Relaxed point defects in Sr2Ga2O5 (Pbca)

Each is one defect in a periodic cell, named by the atoms that it adds and removes. Nearby atoms may have rearranged, and its site needn't be the most stable one. Unless it was free, the lattice is the bulk crystal's, which may come from another functional.

One interstitial Ga atom (Ga17O40Sr16, charge +3), loosely relaxed in r2SCAN:
73
Lattice="-9.6462 0 0 0 0 -9.9826 0 -10.7084 0" pbc="T T T"
Sr -9.635 -2.585 -9.966
Sr -4.941 -2.506 -9.976
O -2.455 -1.923 -9.96
Ga -2.544 -0.114 -9.73
O -2.566 -7.042 -9.556
O -1.046 -10.119 -8.83
O -4.004 -10.216 -8.668
O -3.755 -4.716 -8.666
O -6.801 -0.699 -8.73
O -7.459 -6.003 -8.58
O -0.727 -4.605 -8.453
Ga -1.882 -5.989 -8.116
Ga -5.278 -0.387 -7.668
Sr -7.237 -8.363 -7.56
O -4.905 -7.518 -7.553
Ga -8.986 -5.571 -7.64
O -0.39 -7.155 -7.54
Sr -7.2 -2.928 -7.46
Sr -2.417 -2.795 -7.49
O -9.569 -2.066 -7.51
O -4.789 -2.12 -7.405
Sr -2.602 -8.77 -7.289
Ga -4.608 -5.746 -7.272
Ga -0.367 -0.322 -7.312
O -2.813 -6.019 -6.485
O -8.81 -9.98 -6.4
O -2.022 -0.478 -6.377
O -5.889 -10.149 -6.192
O -5.632 -4.699 -6.188
O -8.507 -4.724 -6.086
Ga -7.458 -0.069 -5.32
O -7.234 -7.305 -5.237
Ga -7.033 -5.488 -5.219
O -7.313 -1.89 -5.073
Sr -4.912 -8.199 -4.978
Sr -9.634 -7.972 -4.998
O -2.46 -3.462 -4.957
Sr -0.031 -2.826 -4.981
Sr -4.822 -2.489 -4.975
O -2.401 -8.802 -4.808
Ga -2.515 -5.274 -4.731
Ga -2.226 -10.632 -4.619
O -0.985 -5.966 -3.861
O -3.967 -6.041 -3.835
O -3.759 -0.596 -3.774
O -7.774 -9.919 -3.732
O -0.833 -0.702 -3.663
O -6.827 -5.041 -3.427
Ga -5.087 -5.027 -2.767
Ga -9.287 -10.36 -2.706
O -4.978 -8.594 -2.583
Sr -2.477 -7.754 -2.572
Sr -7.314 -7.732 -2.576
O -9.644 -3.37 -2.472
O -4.762 -3.261 -2.465
Sr -7.263 -2.49 -2.538
Sr -2.388 -2.476 -2.49
Ga -4.472 -10.348 -2.354
O -0.155 -8.612 -2.418
Ga -0.402 -5.13 -2.262
O -2.223 -4.983 -1.551
O -5.73 -0.61 -1.413
O -2.977 -9.878 -1.262
O -8.726 -6.023 -1.236
O -8.65 -0.635 -1.244
O -5.295 -5.807 -0.973
Ga -7.157 -10.629 -0.387
Ga -3.441 -5.501 -0.324
Ga -7.256 -5.278 -0.293
O -7.265 -8.802 -0.151
O -7.233 -3.472 -0.138
Sr -4.824 -8.302 -0.021
Sr -0.052 -8.152 -0.033

One interstitial Ga atom (Ga17O40Sr16, charge +1), loosely relaxed in r2SCAN:
73
Lattice="-9.6462 0 0 0 0 -9.9826 0 -10.7084 0" pbc="T T T"
Sr -9.63 -8.262 -9.96
Sr -4.884 -2.719 -9.97
O -2.335 -7.282 -9.825
O -2.483 -1.946 -9.823
Ga -2.249 -5.442 -9.71
Ga -2.656 -0.113 -9.734
O -4.276 -10.105 -9.081
O -3.798 -4.742 -8.862
O -0.805 -4.682 -8.762
O -6.764 -0.948 -8.827
O -1.246 -10.131 -8.668
O -7.59 -5.839 -8.622
Ga -5.416 -0.215 -7.846
Ga -9.241 -5.635 -7.729
Sr -7.282 -3.032 -7.571
O -9.573 -2.108 -7.62
Sr -7.247 -8.122 -7.515
O -4.842 -7.399 -7.52
Sr -2.36 -8.08 -7.443
O -0.025 -7.383 -7.448
Sr -2.306 -3.166 -7.418
Ga -4.427 -5.635 -7.319
Ga -0.383 -0.373 -7.298
O -4.437 -1.724 -7.186
Ga -3.406 -0.117 -6.501
O -8.883 -9.985 -6.393
O -6.093 -10.015 -6.368
O -2.76 -5.779 -6.431
O -5.649 -4.593 -6.41
O -8.616 -4.743 -6.187
O -1.714 -0.889 -5.996
Ga -7.026 -5.372 -5.353
Ga -7.501 -0.055 -5.384
O -7.332 -1.866 -5.186
O -7.091 -7.186 -5.11
Sr -4.783 -8.272 -5.005
Sr -9.532 -7.874 -4.96
Sr -0.051 -2.784 -4.969
Sr -4.916 -2.67 -4.87
O -2.502 -3.433 -4.782
O -2.177 -8.776 -4.713
Ga -2.569 -5.259 -4.66
Ga -2.031 -10.559 -4.347
O -1.011 -5.947 -3.853
O -3.751 -0.534 -3.906
O -7.68 -9.943 -3.743
O -4.01 -6.04 -3.738
O -6.689 -4.549 -3.747
O -0.706 -0.736 -3.462
Ga -5.175 -5.015 -2.705
Ga -9.161 -10.312 -2.64
Sr -7.243 -2.406 -2.55
O -4.852 -8.605 -2.524
Sr -7.215 -7.737 -2.531
O -9.569 -3.316 -2.535
O -0.044 -8.585 -2.397
Sr -2.407 -7.666 -2.438
O -4.712 -3.277 -2.356
Sr -2.389 -2.46 -2.421
Ga -4.384 -10.362 -2.331
Ga -0.381 -5.067 -2.314
O -2.704 -10.186 -1.489
O -2.046 -4.855 -1.452
O -5.664 -0.68 -1.495
O -8.814 -6.067 -1.326
O -5.889 -5.949 -1.251
O -8.563 -0.528 -1.153
Ga -6.969 -10.631 -0.387
Ga -7.418 -5.245 -0.38
O -7.308 -3.429 -0.221
O -7.136 -8.832 -0.051
Sr -0.002 -2.491 -0.058
Sr -4.814 -7.818 -0.003

One interstitial Ga atom (Ga17O40Sr16, charge +2, atomic moments summing to 0.7 μB), loosely relaxed in r2SCAN:
73
Lattice="-9.6462 0 0 0 0 -9.9826 0 -10.7084 0" pbc="T T T"
Sr -0.007 -8.059 -9.981
Sr -4.928 -2.591 -9.952
O -2.482 -1.886 -9.92
Ga -2.56 -0.078 -9.727
O -2.385 -7.059 -9.558
O -1.058 -10.05 -8.848
O -4.013 -10.168 -8.669
O -3.639 -4.787 -8.715
O -6.797 -0.666 -8.683
O -7.636 -6.113 -8.609
O -0.74 -4.574 -8.283
Ga -1.91 -5.961 -8.078
Ga -5.256 -0.369 -7.65
Sr -7.226 -8.389 -7.584
O -4.919 -7.515 -7.613
O -9.572 -2.029 -7.601
Ga -9.021 -5.595 -7.532
Sr -7.238 -2.886 -7.501
Sr -2.418 -2.762 -7.483
O -0.436 -7.156 -7.411
Ga -4.604 -5.747 -7.358
O -4.786 -2.109 -7.367
Ga -0.348 -0.29 -7.378
Sr -2.591 -8.741 -7.299
O -2.872 -6.053 -6.452
O -8.801 -9.98 -6.406
O -1.983 -0.478 -6.392
O -5.662 -4.705 -6.317
O -5.873 -10.104 -6.183
O -8.506 -4.675 -6.046
Ga -7.432 -0.049 -5.319
O -7.236 -7.269 -5.226
Ga -7.017 -5.448 -5.239
O -7.301 -1.867 -5.097
Sr -4.902 -8.129 -4.998
Sr -9.618 -8.012 -4.953
O -2.471 -3.477 -4.957
Sr -0.041 -2.732 -5.046
Sr -4.869 -2.635 -4.934
O -2.418 -8.821 -4.817
Ga -2.557 -5.287 -4.719
Ga -2.262 -10.651 -4.638
O -3.981 -6.036 -3.766
O -1.059 -6.001 -3.818
O -3.787 -0.657 -3.801
O -7.798 -9.926 -3.727
O -0.859 -0.672 -3.66
O -6.743 -4.838 -3.541
Ga -9.289 -10.384 -2.666
O -9.529 -3.315 -2.67
O -4.984 -8.653 -2.639
Sr -2.471 -7.841 -2.579
Ga -5.129 -5.106 -2.607
Sr -7.298 -7.735 -2.538
Sr -7.234 -2.502 -2.527
Sr -2.36 -2.433 -2.488
Ga -4.506 -10.402 -2.372
O -0.155 -8.641 -2.372
Ga -0.326 -5.057 -2.362
O -4.687 -3.341 -2.344
O -5.73 -0.67 -1.394
O -2.998 -9.927 -1.303
O -8.784 -6.031 -1.32
O -1.756 -4.563 -1.219
O -8.652 -0.69 -1.228
O -5.825 -6.049 -1.103
Ga -3.142 -5.478 -0.469
Ga -7.156 -10.669 -0.37
Ga -7.363 -5.33 -0.3
O -7.251 -8.842 -0.161
Sr -4.819 -8.19 -0.075
O -7.288 -3.512 -0.08
Sr -0.083 -2.766 -0.037
